Relaxed structures: amorphous Y31Hf29Al26Si14 oxide

A learned potential made each cell by melting and quenching, and DFT then relaxed it at 0 K.

A cell of the glass, with its volume free (Al10Hf11O65Si5Y12), relaxed in r2SCAN+rVV10:
103
Lattice="10.9392 0 0 0 10.9392 0 0 0 10.9392" pbc="T T T"
Y 10.38 4.132 0.175
O 4.054 7.691 0.179
O 3.413 1.665 0.273
O 8.265 4.163 0.337
O 9.806 8.464 0.313
O 2.384 10.315 0.251
Si 6.714 4.447 0.497
Al 5.796 7.634 0.487
Hf 1.371 1.19 0.587
O 6.186 5.977 0.65
O 4.901 10.196 0.736
Y 2.047 6.382 1.047
O 10.853 10.658 1.34
O 1.345 8.418 1.492
Hf 3.35 9.073 1.602
O 7.336 10.251 1.622
Hf 9.01 0.797 1.709
O 10.462 2.307 1.663
O 3.49 4.745 1.729
O 0.091 5.52 1.868
O 6.379 4.18 2.165
O 5.932 8.106 2.171
Hf 10.434 8.807 2.329
O 1.896 1.917 2.444
O 7.408 1.786 2.537
Y 5.494 0.365 2.678
O 3.356 7.306 2.762
Y 5.294 6.116 2.942
O 8.996 7.637 3.16
O 3.521 10.278 3.212
O 9.185 10.308 3.176
Si 6.634 2.999 3.268
Al 0.395 2.313 3.353
Hf 7.441 8.966 3.428
O 5.135 2.389 3.526
Y 3.184 3.44 3.491
Si 0.139 5.298 3.477
O 0.988 3.936 3.779
O 0.71 9.462 3.838
O 0.989 6.537 4.086
O 9.64 5.069 4.171
Al 2.681 6.802 4.328
O 9.861 2.201 4.379
O 6.344 10.341 4.375
O 7.325 3.612 4.55
O 6.231 7.378 4.626
O 3.71 5.419 4.719
O 1.296 1.085 4.792
Hf 2.297 9.972 4.803
Al 8.996 3.639 5.083
Y 10.095 10.865 5.144
O 3.306 8.206 5.223
O 8.564 9.081 5.319
Y 8.822 6.847 5.46
O 2.959 2.986 5.793
Al 5.011 7.844 5.845
Si 2.098 1.663 6.133
O 3.115 0.343 6.277
O 0.783 9.732 6.36
O 8.889 4.547 6.604
O 8.881 0.623 6.677
O 10.518 7.189 6.695
Y 7.225 10.164 6.661
O 5.089 9.239 6.913
O 4.839 6.597 7.106
Hf 3.665 4.579 7.179
O 7.45 7.298 7.16
Si 0.488 8.41 7.218
O 5.706 0.943 7.26
O 1.057 1.741 7.346
O 5.697 4.238 7.265
Al 4.374 10.776 7.411
O 1.909 7.625 7.516
Al 6.456 5.849 7.568
O 1.505 4.467 7.664
Al 8.767 4.283 8.372
Hf 5.881 2.513 8.542
O 7.804 2.723 8.498
Al 0.923 3.017 8.512
O 3.795 2.989 8.45
O 10.661 8.759 8.633
Y 9.394 1.014 8.726
Hf 1.024 6.103 8.778
Y 3.717 7.882 8.838
O 7.984 10.052 8.793
O 10.167 3.226 8.923
O 7.494 5.483 8.928
O 3.384 5.647 8.931
O 3.706 10.243 8.933
Y 8.603 7.58 9.152
O 10.03 5.786 9.261
O 0.282 0.293 9.835
O 5.666 0.867 9.893
O 1.709 7.658 10.017
O 1.334 2.704 10.218
O 6.665 8.371 10.161
Al 4.011 0.217 10.434
O 5.704 3.612 10.47
Y 3.403 3.783 10.531
O 1.381 5.075 10.467
Hf 0.522 9.332 10.483
Hf 6.954 10.407 10.511
O 8.462 0.828 10.772

A cell of the glass, with its volume free (Al9Hf11O62Si5Y11), relaxed in r2SCAN+rVV10:
98
Lattice="10.6625 0 0 0 10.6625 0 0 0 10.6625" pbc="T T T"
Al 4.031 4.761 0.045
O 8.528 9.524 0.131
Hf 10.272 10.473 0.068
O 5.049 6.2 0.159
O 2.954 9.231 0.309
O 5.342 3.579 0.422
O 5.206 0.903 0.545
Hf 1.437 8.007 0.672
Y 7.28 0.36 1.272
O 2.167 1.516 1.285
O 10.561 6.53 1.273
O 9.492 1.129 1.545
O 3.094 4.593 1.466
O 8.267 5.056 1.745
O 0.451 9.512 1.659
O 0.391 4.083 1.906
Y 3.916 10.542 1.871
Si 5.521 3.113 2.025
Hf 9.062 3.225 2.019
O 7.025 2.451 2.057
O 2.246 6.97 2.164
O 6.599 7.461 2.399
Hf 2.272 3.144 2.633
Al 0.945 5.797 2.601
O 4.229 2.339 2.671
Y 8.814 7.077 2.747
O 6.051 10.122 2.711
O 5.638 4.476 2.93
Y 3.995 6.192 3.224
Si 5.971 8.624 3.302
Y 10.533 0.084 3.443
O 4.3 8.54 3.372
O 9.185 2.499 3.836
O 8.979 9.156 3.79
O 2.102 4.86 3.869
O 1.376 1.945 3.95
O 0.038 6.509 3.951
O 1.765 9.97 4.335
O 7.967 5.708 4.379
Al 6.465 4.74 4.477
O 4.019 0.309 4.827
O 6.519 8.424 4.816
Al 3.219 9.052 4.831
O 2.811 7.3 4.927
Al 8.144 1.829 5.043
O 5.237 5.807 5.125
O 6.987 0.515 5.243
O 7.042 3.261 5.316
O 9.453 0.539 5.533
Hf 2.276 1.085 5.514
Hf 1.366 6.149 5.484
Hf 8.195 9.444 5.672
Si 8.575 5.855 5.875
O 10.001 5.046 6.015
O 8.843 7.404 6.253
Hf 5.304 0.325 6.431
O 4.036 9.098 6.461
Y 5.47 7.395 6.612
O 3.438 2.171 6.754
O 0.809 2.507 6.819
O 2.507 5.055 6.836
O 7.464 5.24 6.9
O 6.554 9.412 7.016
O 1.705 10.511 6.987
Al 10.24 3.733 7.135
Al 7.057 3.482 7.154
O 1.318 7.234 7.277
O 6.01 2.033 7.367
O 8.776 2.769 7.446
Y 10.434 0.549 7.529
O 9.057 9.494 7.669
Hf 2.378 3.381 7.951
Y 10.073 7.554 8.277
O 0.387 4.629 8.371
Al 2.446 6.229 8.358
O 4.829 0.121 8.5
Y 2.912 9.64 8.627
O 3.835 7.451 8.704
O 6.413 7.119 8.784
O 6.906 3.573 9.004
O 3.426 4.814 9.08
Y 7.097 9.556 9.075
Al 8.425 2.41 9.295
O 9.726 1.237 9.398
Hf 5.422 1.899 9.423
O 3.394 2.247 9.532
O 1.459 0.554 9.625
O 9.17 6.112 9.638
O 0.44 8.907 9.641
O 7.271 1.092 9.736
Si 5.137 7.452 9.781
O 1.485 6.429 9.889
O 1.242 3.208 10.075
Si 2.036 1.85 10.373
Hf 0.032 4.967 10.404
Y 7.327 5.284 10.389
O 5.539 8.839 10.448
O 9.054 3.545 10.517

A cell of the glass, with its volume free (Al10Hf10O63Si5Y12), relaxed in r2SCAN+rVV10:
100
Lattice="10.7777 0 0 0 10.7777 0 0 0 10.7777" pbc="T T T"
O 2.948 5.449 0.092
Al 1.248 8.837 0.078
Al 2.78 0.191 0.161
O 7.931 3.838 0.23
Hf 2.642 3.383 0.31
O 10.376 9.612 0.37
O 4.48 0.099 0.525
O 9.878 1.541 0.48
O 0.599 7.22 0.622
O 4.499 2.949 0.68
Y 7.861 0.457 0.818
O 4.459 8.009 0.802
O 7.404 9.157 0.788
O 1.947 1.574 0.867
Hf 9.728 3.679 0.983
Y 9.08 7.813 1.172
O 2.158 9.712 1.342
O 6.383 6.249 1.489
Hf 4.124 6.228 1.608
O 9.657 5.594 1.692
O 1.211 4.034 1.812
Y 0.377 0.257 2.056
O 6.533 1.525 2.17
Y 6.562 3.72 2.193
Hf 0.644 6.238 2.479
Y 4.289 9.513 2.543
O 8.784 3.111 2.673
O 2.563 6.548 2.682
O 4.573 4.626 2.835
Si 6.651 6.775 3.036
O 8.991 10.75 3.043
O 7.86 7.88 3.196
O 0.151 7.935 3.298
O 0.373 2.127 3.388
Si 1.178 3.523 3.373
O 5.144 7.34 3.427
O 6.222 10.008 3.589
O 4.076 0.684 3.777
Al 5.862 0.998 3.755
O 7.012 5.442 3.87
Al 7.876 9.566 3.922
O 1.104 10.398 4.034
O 2.578 3.197 4.093
O 0.565 4.838 4.091
Hf 9.076 1.82 4.214
O 5.832 2.757 4.329
O 3.125 8.593 4.275
Al 1.384 8.716 4.321
Hf 4.334 4.058 4.735
Y 2.308 1.119 4.927
O 7.362 1.048 5.075
Al 4.222 7.427 5.083
O 8.441 3.435 5.51
O 3.563 5.769 5.484
O 8.447 9.412 5.618
O 9.689 6.499 5.746
O 10.248 1.508 5.769
Al 6.746 2.624 5.976
Y 7.661 5.645 5.963
O 5.933 7.325 5.955
O 0.992 8.141 5.984
Y 0.922 5.74 6.122
O 5.857 4.232 6.349
O 3.527 2.86 6.583
Hf 9.736 8.304 6.625
O 3.837 8.193 6.792
O 2.995 0.354 6.881
O 5.576 1.355 6.886
Al 9.597 2.697 6.887
O 0.082 3.976 7.105
Y 7.314 10.738 7.338
Si 4.038 1.505 7.432
Si 5.328 7.879 7.388
O 7.898 2.247 7.537
O 8.145 7.483 7.638
Y 2.108 9.261 7.716
Y 4.14 4.826 7.88
O 2.131 5.751 7.943
O 10.652 9.668 7.863
O 5.938 9.18 8.16
O 8.284 4.967 8.261
O 10.415 1.99 8.506
O 5.281 6.709 8.518
O 10.394 6.72 8.551
Al 0.678 3.397 8.66
Si 8.783 6.449 8.744
O 4.036 1.339 9.048
O 2.36 3.339 9.132
Hf 7.261 3.346 9.184
O 5.474 3.889 9.197
O 8.446 10.578 9.192
Hf 10.318 0.196 9.423
O 2.084 8.005 9.523
Hf 1.326 6.163 9.681
O 1.641 10.45 9.692
O 6.714 1.57 10.049
O 0.188 4.345 10.113
O 8.21 6.897 10.173
Y 6.171 8.025 10.253
Al 5.05 1.571 10.49

A cell of the glass, with its volume free (Al9Hf11O64Si6Y11), relaxed in r2SCAN+rVV10:
101
Lattice="10.8587 0 0 0 10.8587 0 0 0 10.8587" pbc="T T T"
O 4.471 2.383 0.145
O 1.26 9.774 0.087
O 7.392 5.589 0.266
O 1.28 7.029 0.327
O 0.394 1.28 0.44
Al 10.53 6.33 0.361
Hf 2.811 5.619 0.816
O 9.129 7.326 0.953
O 8.837 10.129 0.955
O 5.522 10.782 1.13
O 9.868 4.864 1.182
Hf 5.57 3.855 1.289
O 8.553 1.855 1.444
O 3.728 7.353 1.428
O 6.366 8.054 1.611
Y 1.748 2.874 1.682
Al 8.38 5.588 1.839
Hf 10.046 0.585 1.913
O 3.648 4.066 1.929
O 2.932 0.856 2.083
O 1.404 5.156 2.306
Si 5.062 7.269 2.306
O 7.447 4.176 2.43
O 5.564 5.727 2.392
Y 8.419 8.723 2.608
Al 7.775 2.537 2.829
O 0.779 10.151 2.811
O 5.992 2.162 2.909
O 0.072 2.162 2.985
Si 2.216 10.798 3.217
Y 5.226 10.837 3.251
O 8.321 6.518 3.368
O 9.228 10.593 3.571
O 3.302 9.678 3.667
Si 1.256 5.415 3.912
O 4.852 7.582 3.948
O 6.838 9.673 4.032
O 2.06 6.753 4.307
O 10.568 5.382 4.439
Y 6.452 5.911 4.446
O 8.057 2.319 4.518
O 1.775 0.64 4.649
O 9.65 8.356 4.633
O 1.861 4.07 4.689
Hf 10.807 10.139 4.745
Hf 6.128 2.521 5.108
Y 10.751 2.864 5.054
O 5.186 4.234 5.054
Al 9.28 6.511 5.084
O 4.767 1.128 5.244
Hf 3.146 8.188 5.218
O 8.168 4.942 5.592
Hf 7.899 9.221 5.634
O 10.109 0.78 5.781
O 7.544 7.346 5.753
O 1.206 8.953 5.906
Y 3.39 4.535 6.286
Y 2.959 0.778 6.563
O 3.819 9.56 6.611
O 3.253 6.8 6.724
O 10.128 6.817 6.82
O 9.419 3.059 6.875
Si 8.12 3.996 6.903
O 1.079 2.058 7.039
O 6.797 3.003 7.021
O 9.534 9.5 7.126
Al 0.089 8.399 7.198
O 6.932 9.742 7.243
O 3.485 2.705 7.63
Hf 10.041 1.235 7.759
O 1.71 4.883 7.804
O 4.855 4.964 8.087
Al 2.142 6.537 8.084
O 8.178 4.937 8.235
Al 9.289 6.338 8.303
Y 5.109 9.284 8.431
O 1.198 7.958 8.538
Al 8.224 9.598 8.505
O 0.358 10.778 8.733
Hf 1.608 3.13 8.789
O 8.507 0.503 8.878
Y 5.347 2.846 8.927
O 8.609 7.829 8.964
O 5.167 0.588 9.164
O 10.538 2.692 9.192
Si 4.729 5.965 9.322
O 5.759 7.196 9.32
O 3.2 6.618 9.521
O 10.215 5.714 9.616
O 2.318 1.215 9.72
O 6.964 9.443 9.849
O 3.545 9.369 9.968
Si 1.012 0.281 10.155
Al 2.046 8.379 10.218
Y 8.946 3.873 10.291
O 6.922 2.923 10.484
O 1.899 4.062 10.611
Hf 7.357 7.569 10.625
O 4.726 5.066 10.674
Hf 3.997 0.434 10.823
Y 7.3 0.584 10.798

A cell of the glass, with its volume free (Al10Hf11O65Si5Y12), relaxed in r2SCAN+rVV10:
103
Lattice="10.9421 0 0 0 10.9421 0 0 0 10.9421" pbc="T T T"
Hf 7.344 1.473 0.2
Hf 4.63 6.598 0.298
O 0.195 4.845 0.522
O 4.171 4.004 0.588
Y 9.582 9.987 0.568
Hf 2.177 4.286 0.667
O 9.915 7.652 0.948
O 0.678 10.723 0.852
Hf 9.359 4.057 1.106
O 2.846 6.239 1.079
Hf 7.784 7.108 1.221
O 5.473 1.586 1.253
O 5.632 8.067 1.338
O 6.159 5.736 1.519
Y 4.92 10.19 1.453
O 8.368 0.514 1.601
O 2.133 2.326 1.655
O 7.637 3.035 1.744
Al 1.747 0.568 1.95
O 1.592 8.278 2.175
Y 5.609 3.664 2.31
O 8.738 5.543 2.336
Al 10.803 8.039 2.444
O 3.022 10.445 2.383
Al 1.914 6.53 2.612
O 10.312 3.15 2.678
O 2.049 4.707 2.857
O 7.805 8.077 2.942
O 9.985 9.433 3.009
O 0.174 6.519 3.298
Hf 1.207 2.942 3.444
Al 2.761 8.974 3.442
O 1.056 0.95 3.529
Y 8.647 1.808 3.485
Y 5.853 7.214 3.676
O 4.575 9.106 3.717
O 3.081 7.075 3.844
O 6.346 2.495 4.227
O 5.179 5.05 4.225
Hf 9.384 5.764 4.262
O 7.302 0.186 4.365
Hf 8.665 9.575 4.588
O 9.82 0.341 4.77
O 1.781 9.536 4.79
O 2.897 3.056 4.875
O 7.597 6.182 4.937
O 8.885 3.81 4.975
Y 3.223 5.267 5.027
Al 0.652 0.018 5.059
Si 6.296 1.173 5.215
O 6.528 8.666 5.332
O 0.534 2.991 5.447
O 9.677 7.744 5.363
Al 4.967 9.544 5.386
O 4.984 0.338 5.55
Y 6.796 4.291 5.739
O 10.623 5.536 6.015
Si 1.99 2.44 6.101
O 1.916 0.874 6.154
O 6.836 1.851 6.619
Si 10.638 7.102 6.573
O 3.807 9.002 6.605
Al 1.945 9.301 6.597
O 8.554 9.785 6.716
O 0.287 10.06 6.674
Hf 9.938 3.575 6.829
O 1.25 7.544 6.791
Y 7.59 7.766 7.034
O 3.661 5.873 7.061
O 6.27 6.062 7.169
O 2.214 3.326 7.446
O 5.181 3.819 7.403
O 10.017 1.753 7.502
O 8.218 4.132 7.729
Si 4.999 5.38 7.845
O 9.738 7.174 7.932
Hf 9.819 10.785 7.89
Al 5.852 2.313 8.006
O 6.364 9.04 8.34
O 2.269 9.536 8.403
O 4.579 1.283 8.509
O 10.929 4.282 8.513
Y 2.727 7.19 8.59
Y 4.418 10.059 8.666
Si 1.526 3.861 8.828
O 4.87 5.789 9.393
Al 8.021 3.914 9.455
O 2.12 5.22 9.509
O 10.745 9.995 9.509
O 6.552 2.828 9.576
O 8.369 0.094 9.656
Al 7.175 9.718 9.696
O 1.932 2.834 10.025
Y 10.471 6.424 9.969
O 1.202 7.697 10.102
O 3.933 8.214 10.151
Hf 1.622 9.619 10.31
Y 4.007 1.944 10.504
O 8.939 2.779 10.486
O 8.43 5.351 10.517
O 6.023 10.744 10.521
O 7.91 8.497 10.675
O 3.292 10.837 10.68

A cell of the glass, with its volume free (Al10Hf11O65Si5Y12), relaxed in r2SCAN+rVV10:
103
Lattice="10.7425 0 0 0 10.7425 0 0 0 10.7425" pbc="T T T"
O 5.747 2.984 0.029
Al 10.45 3.209 0.057
O 3.376 1.645 0.371
O 0.505 8.843 0.416
O 7.127 5.202 0.459
O 4.74 6.632 0.497
Y 7.077 7.578 0.496
O 10.528 5.033 0.695
Y 1.827 0.107 0.849
O 8.816 2.975 0.811
O 1.12 2.623 1.001
O 3.472 4.329 0.964
Hf 0.468 6.927 1.444
O 3.338 9.243 1.387
Y 8.144 0.57 1.489
O 8.209 9.158 1.52
O 5.608 0.318 1.634
O 10.45 0.549 1.86
Hf 8.612 4.858 1.86
O 9.148 6.842 1.88
Y 4.873 2.837 2.047
Hf 3.855 6.173 2.276
O 6.057 7.69 2.529
O 1.813 5.767 2.618
Hf 4.926 9.392 2.665
Hf 1.286 3.757 2.77
Al 9.215 8.464 2.826
O 7.303 2.031 3.015
O 2.83 2.114 2.974
O 10.086 3.966 2.974
O 0.311 8.18 2.989
O 4.909 4.897 3.208
Si 10.424 0.419 3.476
O 7.654 4.945 3.582
O 3.808 7.694 3.595
O 9.242 10.06 3.748
O 6.468 10.282 3.955
O 3.668 10.382 3.978
O 1.121 0.047 4.103
Si 6.517 1.162 4.111
O 5.03 1.821 4.1
Si 3.473 1.24 4.188
O 9.954 1.678 4.363
O 8.514 7.723 4.384
Y 6.347 6.498 4.455
Y 2.071 8.722 4.504
O 1.327 3.579 4.679
Y 8.97 3.613 4.908
O 10.075 5.693 5.171
Si 9.609 7.18 5.491
O 7.17 1.315 5.592
O 3.026 1.663 5.647
O 0.134 8.201 5.633
Y 7.967 9.72 5.581
Y 0.811 1.544 5.992
Y 1.294 5.287 6.029
O 2.599 6.968 6.047
O 6.376 8.26 6.114
O 5.116 5.779 6.266
O 7.721 4.98 6.476
O 2.026 9.854 6.522
O 9.985 2.901 6.778
O 5.345 2.963 6.815
O 8.92 7.487 6.929
O 9.976 10.576 6.935
Al 6.096 4.525 7.003
Al 0.45 9.266 7.009
Al 3.986 6.897 7.067
Al 6.284 1.422 7.163
O 1.708 3.54 7.24
Hf 3.396 2.532 7.519
O 7.2 10.438 7.627
O 4.149 8.617 7.759
O 4.732 0.686 7.87
O 0.042 5.501 7.935
Al 3.1 10.352 7.892
O 2.116 1.142 8.049
O 7.569 2.207 8.091
Hf 6.196 8.733 8.076
Al 0.03 3.561 8.192
Hf 8.517 5.909 8.167
Hf 8.93 0.652 8.57
O 0.754 8.588 8.558
O 6.503 4.655 8.729
O 4.072 6.218 8.717
O 7.19 7.223 8.931
O 3.688 3.54 9.239
O 9.207 4.289 9.259
O 10.189 1.98 9.408
O 9.273 9.683 9.564
O 1.072 3.922 9.682
Al 0.437 5.664 9.721
O 3.014 10.135 9.668
Si 10.429 8.58 9.771
Hf 7.551 3.141 9.919
O 9.84 7.032 9.862
Y 3.39 8.041 10.036
Hf 4.947 4.953 10.078
O 5.673 9.08 10.058
O 7.527 0.997 10.207
Y 5.072 0.518 10.285
Al 2.541 3.169 10.62
O 1.726 6.587 10.558
